Relaxed structures from a DFT study of H2S adsorbed on bare MgO(100)

They can include metastable forms and reference structures, such as a clean host or a free molecule. Learned potentials proposed many of the starting structures, and made any amorphous part.

A slab (H2Mg48O48S), relaxed in r2SCAN+rVV10 with the first 32 atoms held:
99
Lattice="11.8655 0 0 0 11.8655 0 0 0 21" pbc="T T F"
O 1.464 1.476 5
O 4.431 1.476 5
O 7.397 1.476 5
O 10.364 1.476 5
Mg 2.948 2.96 5.04
Mg 5.915 2.96 5.04
Mg 8.881 2.96 5.04
Mg 11.847 2.96 5.04
O 1.464 4.442 5
O 4.431 4.442 5
O 7.397 4.442 5
O 10.364 4.442 5
Mg 2.948 5.926 5.04
Mg 5.915 5.926 5.04
Mg 8.881 5.926 5.04
Mg 11.847 5.926 5.04
O 1.464 7.408 5
O 4.431 7.408 5
O 7.397 7.408 5
O 10.364 7.408 5
Mg 2.948 8.892 5.04
Mg 5.915 8.892 5.04
Mg 8.881 8.892 5.04
Mg 11.847 8.892 5.04
O 1.464 10.375 5
O 4.431 10.375 5
O 7.397 10.375 5
O 10.364 10.375 5
Mg 2.948 11.859 5.04
Mg 5.915 11.859 5.04
Mg 8.881 11.859 5.04
Mg 11.847 11.859 5.04
Mg 1.46 1.48 7.12
Mg 4.433 1.475 7.119
Mg 7.399 1.476 7.12
Mg 10.366 1.481 7.126
O 2.946 2.955 7.123
O 5.913 2.959 7.12
O 8.88 2.959 7.12
O 11.851 2.957 7.135
Mg 1.46 4.441 7.125
Mg 4.434 4.445 7.117
Mg 7.399 4.443 7.12
Mg 10.364 4.442 7.123
O 2.949 5.926 7.118
O 5.914 5.926 7.119
O 8.878 5.928 7.117
O 11.847 5.927 7.119
Mg 1.464 7.408 7.119
Mg 4.432 7.409 7.119
Mg 7.398 7.409 7.119
Mg 10.363 7.408 7.12
O 2.948 8.892 7.12
O 5.914 8.892 7.119
O 8.88 8.892 7.119
O 11.847 8.893 7.119
Mg 1.466 10.373 7.119
Mg 4.433 10.373 7.119
Mg 7.398 10.375 7.12
Mg 10.361 10.373 7.117
O 2.946 11.861 7.124
O 5.914 11.858 7.12
O 8.881 11.857 7.118
O 11.851 11.86 7.122
O 4.432 1.476 9.24
O 7.397 1.476 9.239
O 10.364 1.467 9.233
Mg 2.966 2.974 9.188
Mg 5.919 2.959 9.201
Mg 8.879 2.96 9.205
O 1.474 4.446 9.234
O 4.434 4.444 9.239
O 7.395 4.443 9.239
O 10.352 4.456 9.226
Mg 2.948 5.928 9.197
Mg 5.916 5.926 9.201
Mg 8.88 5.927 9.2
Mg 11.845 5.929 9.202
O 1.465 7.409 9.239
O 4.431 7.409 9.239
O 7.397 7.409 9.239
O 10.364 7.411 9.238
Mg 2.947 8.888 9.201
Mg 5.916 8.891 9.201
Mg 8.88 8.891 9.2
Mg 11.846 8.888 9.2
O 1.464 10.374 9.238
O 4.433 10.373 9.239
O 7.398 10.375 9.239
O 10.362 10.371 9.235
Mg 2.963 11.842 9.201
Mg 11.831 11.836 9.188
Mg 5.919 11.858 9.201
Mg 8.879 11.858 9.2
O 1.48 1.46 9.281
Mg 11.815 2.995 9.264
H 1.052 1.797 10.91
S 0.369 2.357 12.01
H 1.365 3.225 12.252

A slab (H2Mg48O48S), relaxed in r2SCAN+rVV10 with the first 32 atoms held:
99
Lattice="11.8655 0 0 0 11.8655 0 0 0 21" pbc="T T F"
O 1.464 1.476 5
O 4.431 1.476 5
O 7.397 1.476 5
O 10.364 1.476 5
Mg 2.948 2.96 5.04
Mg 5.915 2.96 5.04
Mg 8.881 2.96 5.04
Mg 11.847 2.96 5.04
O 1.464 4.442 5
O 4.431 4.442 5
O 7.397 4.442 5
O 10.364 4.442 5
Mg 2.948 5.926 5.04
Mg 5.915 5.926 5.04
Mg 8.881 5.926 5.04
Mg 11.847 5.926 5.04
O 1.464 7.408 5
O 4.431 7.408 5
O 7.397 7.408 5
O 10.364 7.408 5
Mg 2.948 8.892 5.04
Mg 5.915 8.892 5.04
Mg 8.881 8.892 5.04
Mg 11.847 8.892 5.04
O 1.464 10.375 5
O 4.431 10.375 5
O 7.397 10.375 5
O 10.364 10.375 5
Mg 2.948 11.859 5.04
Mg 5.915 11.859 5.04
Mg 8.881 11.859 5.04
Mg 11.847 11.859 5.04
Mg 1.465 1.475 7.122
Mg 4.43 1.476 7.12
Mg 7.395 1.478 7.119
Mg 10.367 1.475 7.123
O 2.949 2.961 7.118
O 5.915 2.96 7.119
O 8.881 2.958 7.121
O 11.845 2.959 7.121
Mg 1.466 4.443 7.119
Mg 4.431 4.442 7.12
Mg 7.396 4.443 7.119
Mg 10.364 4.443 7.119
O 2.948 5.926 7.119
O 5.914 5.926 7.12
O 8.88 5.926 7.12
O 11.847 5.926 7.12
Mg 1.466 7.408 7.119
Mg 4.431 7.409 7.12
Mg 7.396 7.408 7.119
Mg 10.364 7.408 7.12
O 2.949 8.89 7.118
O 5.915 8.891 7.119
O 8.881 8.893 7.121
O 11.845 8.892 7.121
Mg 1.465 10.377 7.122
Mg 4.43 10.375 7.12
Mg 7.395 10.374 7.119
Mg 10.367 10.377 7.123
O 2.949 11.858 7.119
O 5.915 11.858 7.119
O 8.883 11.858 7.124
O 11.843 11.858 7.132
O 1.47 1.483 9.23
O 4.432 1.476 9.238
O 7.396 1.477 9.237
Mg 2.949 2.959 9.201
Mg 5.912 2.959 9.201
Mg 8.874 2.967 9.198
Mg 11.855 2.968 9.196
O 1.465 4.444 9.238
O 4.431 4.443 9.239
O 7.397 4.443 9.239
O 10.364 4.443 9.24
Mg 2.949 5.926 9.201
Mg 5.913 5.926 9.201
Mg 8.881 5.925 9.201
Mg 11.848 5.925 9.201
O 1.466 7.407 9.238
O 4.431 7.409 9.239
O 7.397 7.408 9.239
O 10.364 7.409 9.24
Mg 2.949 8.892 9.201
Mg 5.912 8.892 9.201
Mg 8.873 8.883 9.198
Mg 11.856 8.883 9.195
O 1.469 10.368 9.23
O 4.432 10.375 9.238
O 7.396 10.374 9.237
Mg 0.013 11.86 9.241
Mg 2.951 11.858 9.205
Mg 5.91 11.858 9.202
Mg 8.86 11.86 9.195
O 10.356 1.484 9.257
O 10.356 10.366 9.259
H 10.591 10.894 11.212
H 10.586 0.94 11.28
S 10.993 11.823 12.129

A slab (H2Mg48O48S), relaxed in r2SCAN+rVV10 with the first 32 atoms held:
99
Lattice="11.8655 0 0 0 11.8655 0 0 0 21" pbc="T T F"
O 1.464 1.476 5
O 4.431 1.476 5
O 7.397 1.476 5
O 10.364 1.476 5
Mg 2.948 2.96 5.04
Mg 5.915 2.96 5.04
Mg 8.881 2.96 5.04
Mg 11.847 2.96 5.04
O 1.464 4.442 5
O 4.431 4.442 5
O 7.397 4.442 5
O 10.364 4.442 5
Mg 2.948 5.926 5.04
Mg 5.915 5.926 5.04
Mg 8.881 5.926 5.04
Mg 11.847 5.926 5.04
O 1.464 7.408 5
O 4.431 7.408 5
O 7.397 7.408 5
O 10.364 7.408 5
Mg 2.948 8.892 5.04
Mg 5.915 8.892 5.04
Mg 8.881 8.892 5.04
Mg 11.847 8.892 5.04
O 1.464 10.375 5
O 4.431 10.375 5
O 7.397 10.375 5
O 10.364 10.375 5
Mg 2.948 11.859 5.04
Mg 5.915 11.859 5.04
Mg 8.881 11.859 5.04
Mg 11.847 11.859 5.04
Mg 1.462 1.475 7.124
Mg 4.434 1.478 7.118
Mg 7.398 1.476 7.12
Mg 10.363 1.475 7.122
O 2.948 2.959 7.12
O 5.914 2.96 7.119
O 8.88 2.961 7.118
O 11.848 2.959 7.12
Mg 1.465 4.443 7.119
Mg 4.432 4.443 7.119
Mg 7.398 4.442 7.12
Mg 10.362 4.443 7.119
O 2.948 5.926 7.12
O 5.914 5.926 7.12
O 8.88 5.925 7.119
O 11.847 5.926 7.12
Mg 1.465 7.408 7.12
Mg 4.433 7.408 7.119
Mg 7.398 7.409 7.12
Mg 10.362 7.407 7.119
O 2.946 8.893 7.122
O 5.914 8.891 7.119
O 8.88 8.89 7.118
O 11.85 8.893 7.121
Mg 1.462 10.377 7.121
Mg 4.433 10.374 7.119
Mg 7.398 10.375 7.12
Mg 10.364 10.377 7.123
O 2.946 11.857 7.124
O 5.913 11.858 7.119
O 8.88 11.859 7.119
O 11.851 11.857 7.133
Mg 11.814 0.002 9.244
O 4.433 1.478 9.237
O 7.396 1.476 9.238
O 10.357 1.484 9.231
Mg 2.953 2.966 9.197
Mg 5.916 2.959 9.201
Mg 8.879 2.959 9.201
Mg 11.841 2.966 9.197
O 1.465 4.443 9.24
O 4.431 4.443 9.239
O 7.397 4.443 9.239
O 10.363 4.444 9.238
Mg 2.948 5.925 9.201
Mg 5.915 5.925 9.201
Mg 8.88 5.925 9.201
Mg 11.846 5.924 9.201
O 1.464 7.408 9.24
O 4.432 7.407 9.239
O 7.397 7.409 9.239
O 10.363 7.406 9.237
Mg 2.958 8.881 9.199
Mg 5.917 8.892 9.201
Mg 8.879 8.892 9.2
Mg 11.835 8.88 9.194
O 4.432 10.375 9.237
O 7.397 10.375 9.238
O 10.36 10.368 9.229
Mg 2.969 11.864 9.194
Mg 5.919 11.858 9.202
Mg 8.878 11.858 9.205
O 1.472 1.483 9.251
O 1.474 10.364 9.266
H 1.226 10.868 11.085
H 1.25 0.895 11.438
S 0.802 11.68 12.117

A slab (H2Mg48O48S), relaxed in r2SCAN+rVV10 with the first 32 atoms held:
99
Lattice="11.8655 0 0 0 11.8655 0 0 0 21" pbc="T T F"
O 1.464 1.476 5
O 4.431 1.476 5
O 7.397 1.476 5
O 10.364 1.476 5
Mg 2.948 2.96 5.04
Mg 5.915 2.96 5.04
Mg 8.881 2.96 5.04
Mg 11.847 2.96 5.04
O 1.464 4.442 5
O 4.431 4.442 5
O 7.397 4.442 5
O 10.364 4.442 5
Mg 2.948 5.926 5.04
Mg 5.915 5.926 5.04
Mg 8.881 5.926 5.04
Mg 11.847 5.926 5.04
O 1.464 7.408 5
O 4.431 7.408 5
O 7.397 7.408 5
O 10.364 7.408 5
Mg 2.948 8.892 5.04
Mg 5.915 8.892 5.04
Mg 8.881 8.892 5.04
Mg 11.847 8.892 5.04
O 1.464 10.375 5
O 4.431 10.375 5
O 7.397 10.375 5
O 10.364 10.375 5
Mg 2.948 11.859 5.04
Mg 5.915 11.859 5.04
Mg 8.881 11.859 5.04
Mg 11.847 11.859 5.04
Mg 1.464 1.476 7.125
Mg 4.429 1.479 7.119
Mg 7.393 1.483 7.114
Mg 10.375 1.47 7.135
O 2.953 2.964 7.113
O 5.914 2.961 7.116
O 8.876 2.961 7.113
O 11.849 2.963 7.117
Mg 1.467 4.439 7.119
Mg 4.43 4.441 7.116
Mg 7.396 4.44 7.118
Mg 10.365 4.437 7.116
O 2.949 5.926 7.116
O 5.913 5.925 7.117
O 8.879 5.928 7.119
O 11.847 5.929 7.118
Mg 1.472 7.403 7.112
Mg 4.429 7.407 7.119
Mg 7.389 7.4 7.113
Mg 10.363 7.404 7.123
O 2.946 8.89 7.117
O 5.917 8.891 7.12
O 8.889 8.899 7.134
O 11.834 8.898 7.134
Mg 1.458 10.388 7.136
Mg 4.428 10.376 7.116
Mg 7.396 10.376 7.125
Mg 10.373 10.389 7.093
O 8.886 11.844 7.137
O 11.839 11.848 7.149
O 2.95 11.859 7.119
O 5.917 11.858 7.118
Mg 8.82 0.059 9.219
O 1.501 1.51 9.217
O 4.438 1.477 9.233
O 7.382 1.488 9.23
O 10.347 1.483 9.199
Mg 2.954 2.965 9.201
Mg 5.912 2.961 9.201
Mg 8.883 2.967 9.199
Mg 11.847 2.969 9.208
O 1.465 4.449 9.233
O 4.432 4.444 9.235
O 7.397 4.442 9.234
O 10.364 4.443 9.231
Mg 2.95 5.922 9.201
Mg 5.909 5.92 9.201
Mg 8.881 5.907 9.201
Mg 11.848 5.91 9.2
O 1.474 7.396 9.232
O 4.43 7.41 9.236
O 7.383 7.394 9.235
O 10.363 7.403 9.241
Mg 0.039 8.832 9.194
Mg 8.814 8.823 9.201
Mg 2.955 8.895 9.199
Mg 5.898 8.893 9.202
O 1.465 10.362 9.226
O 4.432 10.375 9.233
O 7.399 10.374 9.241
Mg 2.962 11.863 9.204
Mg 5.903 11.861 9.202
O 10.305 10.281 9.304
Mg 0.083 0.091 9.383
H 10.463 10.586 10.274
S 11.069 11.693 11.782
H 11.719 10.659 12.344
